Relaxed structures: P63/mmc WS2(0001) on F-43m SiGe(110)

10 cells of WS2(0001) on 4 of SiGe(110), with [1-100] along [001]; the film is strained by +0.8% and −1.2% in the plane and +0.6% along its normal. The learned potential PET-MAD placed the film on the substrate, for up to three pairs of terminations. DFT then relaxed up to 6 Å on each side of the interface, with the rest of the substrate held and the rest of the film rigid, and the same atoms of each slab alone.

The strained slab of P63/mmc WS2(0001) alone (80 S and 40 W atoms), relaxed in r2SCAN+rVV10:
120
Lattice="0 5.5305 0 -15.6426 0 0 0 0 35.84" pbc="T T F"
S -13.325 1.602 6.972
S -10.197 1.602 6.972
S -7.068 1.602 6.972
S -3.939 1.602 6.973
S -0.811 1.602 6.973
S -14.889 4.367 6.972
S -11.761 4.367 6.972
S -8.633 4.367 6.972
S -5.504 4.367 6.972
S -2.375 4.367 6.973
W -14.889 2.53 8.538
W -11.761 2.53 8.538
W -8.633 2.53 8.538
W -5.504 2.529 8.537
W -2.375 2.529 8.538
W -13.325 5.295 8.537
W -10.197 5.295 8.537
W -7.068 5.295 8.537
W -3.94 5.295 8.537
W -0.811 5.295 8.537
S -13.325 1.602 10.101
S -10.197 1.602 10.101
S -7.068 1.601 10.101
S -3.94 1.601 10.101
S -0.811 1.601 10.101
S -14.889 4.367 10.101
S -11.761 4.367 10.101
S -8.633 4.367 10.101
S -5.504 4.367 10.101
S -2.375 4.367 10.101
S -14.887 0.663 13.216
S -11.758 0.663 13.216
S -8.63 0.663 13.216
S -5.502 0.663 13.216
S -2.373 0.663 13.216
S -13.323 3.429 13.216
S -10.194 3.429 13.216
S -7.066 3.429 13.216
S -3.937 3.429 13.216
S -0.809 3.429 13.216
W -14.887 2.502 14.781
W -11.759 2.502 14.781
W -8.63 2.502 14.781
W -5.502 2.502 14.781
W -2.373 2.502 14.781
W -13.323 5.267 14.781
W -10.194 5.267 14.781
W -7.066 5.267 14.781
W -3.937 5.267 14.781
W -0.809 5.267 14.781
S -14.887 0.663 16.345
S -11.758 0.663 16.345
S -8.63 0.663 16.345
S -5.502 0.663 16.345
S -2.373 0.663 16.345
S -13.323 3.428 16.345
S -10.194 3.428 16.345
S -7.066 3.428 16.345
S -3.937 3.428 16.345
S -0.809 3.428 16.345
S -14.887 2.506 19.449
S -11.759 2.506 19.449
S -8.63 2.506 19.449
S -5.502 2.506 19.449
S -2.373 2.506 19.449
S -13.323 5.272 19.449
S -10.194 5.272 19.449
S -7.066 5.272 19.449
S -3.937 5.272 19.449
S -0.809 5.272 19.449
W -14.887 0.668 21.013
W -11.759 0.668 21.013
W -8.63 0.668 21.013
W -5.502 0.668 21.013
W -2.373 0.668 21.013
W -13.323 3.433 21.013
W -10.194 3.433 21.013
W -7.066 3.433 21.013
W -3.937 3.433 21.013
W -0.809 3.433 21.013
S -14.887 2.507 22.578
S -11.758 2.507 22.578
S -8.63 2.507 22.578
S -5.501 2.507 22.578
S -2.373 2.507 22.578
S -13.323 5.272 22.578
S -10.194 5.272 22.578
S -7.066 5.272 22.578
S -3.937 5.272 22.578
S -0.809 5.272 22.578
S -14.89 0.658 25.631
S -11.762 0.658 25.631
S -8.633 0.658 25.631
S -5.505 0.658 25.631
S -2.376 0.658 25.631
S -13.326 3.423 25.631
S -10.198 3.423 25.631
S -7.069 3.423 25.631
S -3.941 3.423 25.631
S -0.812 3.423 25.631
W -14.891 2.497 27.195
W -11.763 2.497 27.195
W -8.634 2.497 27.195
W -5.506 2.497 27.195
W -2.377 2.497 27.195
W -13.327 5.262 27.195
W -10.198 5.262 27.195
W -7.07 5.262 27.195
W -3.941 5.262 27.195
W -0.813 5.262 27.195
S -14.889 0.657 28.759
S -11.761 0.657 28.759
S -8.632 0.657 28.759
S -5.504 0.657 28.759
S -2.375 0.657 28.759
S -13.325 3.423 28.759
S -10.197 3.423 28.759
S -7.068 3.423 28.759
S -3.939 3.423 28.759
S -0.811 3.423 28.759
